Relaxed crystal structures

KBiGeS4 (P21/c), relaxed in r2SCAN:
{"group": "P2_1/c", "cell": {"a": 6.674, "b": 6.893, "c": 17.377, "beta": 107.52}, "sites": [["K", "4e", 0.2234, 0.2462, 0.466], ["Bi", "4e", 0.2634, 0.179, 0.2195], ["Ge", "4e", 0.2889, 0.7362, 0.8447], ["S", "4e", 0.0754, 0.7316, 0.419], ["S", "4e", 0.0929, 0.679, 0.7169], ["S", "4e", 0.4936, 0.5099, 0.1287], ["S", "4e", 0.5062, 0.0043, 0.1413]]}

KTbGeS4 (P21), relaxed in r2SCAN:
{"group": "P2_1", "cell": {"a": 6.514, "b": 6.697, "c": 8.631, "beta": 107.42}, "sites": [["K", "2a", 0.2363, 0, 0.4365], ["Tb", "2a", 0.2713, 0.0166, 0.9487], ["Ge", "2a", 0.2752, 0.4817, 0.1746], ["S", "2a", 0.0667, 0.4153, 0.9262], ["S", "2a", 0.0726, 0.4791, 0.3353], ["S", "2a", 0.4754, 0.7451, 0.7797], ["S", "2a", 0.4808, 0.7512, 0.2016]]}

RbBiGeS4 (P21/c), relaxed in r2SCAN:
{"group": "P2_1/c", "cell": {"a": 6.657, "b": 6.913, "c": 18.087, "beta": 108.11}, "sites": [["Rb", "4e", 0.2198, 0.2469, 0.466], ["Bi", "4e", 0.263, 0.1892, 0.2211], ["Ge", "4e", 0.2929, 0.7281, 0.8409], ["S", "4e", 0.0825, 0.7431, 0.4133], ["S", "4e", 0.0908, 0.6694, 0.7184], ["S", "4e", 0.4857, 0.516, 0.1343], ["S", "4e", 0.5039, 0.0113, 0.1462]]}

KLaGeS4 (P21), relaxed in r2SCAN:
{"group": "P2_1", "cell": {"a": 6.725, "b": 6.787, "c": 8.725, "beta": 107.07}, "sites": [["K", "2a", 0.2323, 0, 0.4347], ["La", "2a", 0.2681, 0.0165, 0.9457], ["Ge", "2a", 0.2792, 0.4868, 0.1837], ["S", "2a", 0.0817, 0.484, 0.343], ["S", "2a", 0.088, 0.4423, 0.9305], ["S", "2a", 0.4853, 0.7483, 0.77], ["S", "2a", 0.477, 0.7535, 0.2148]]}
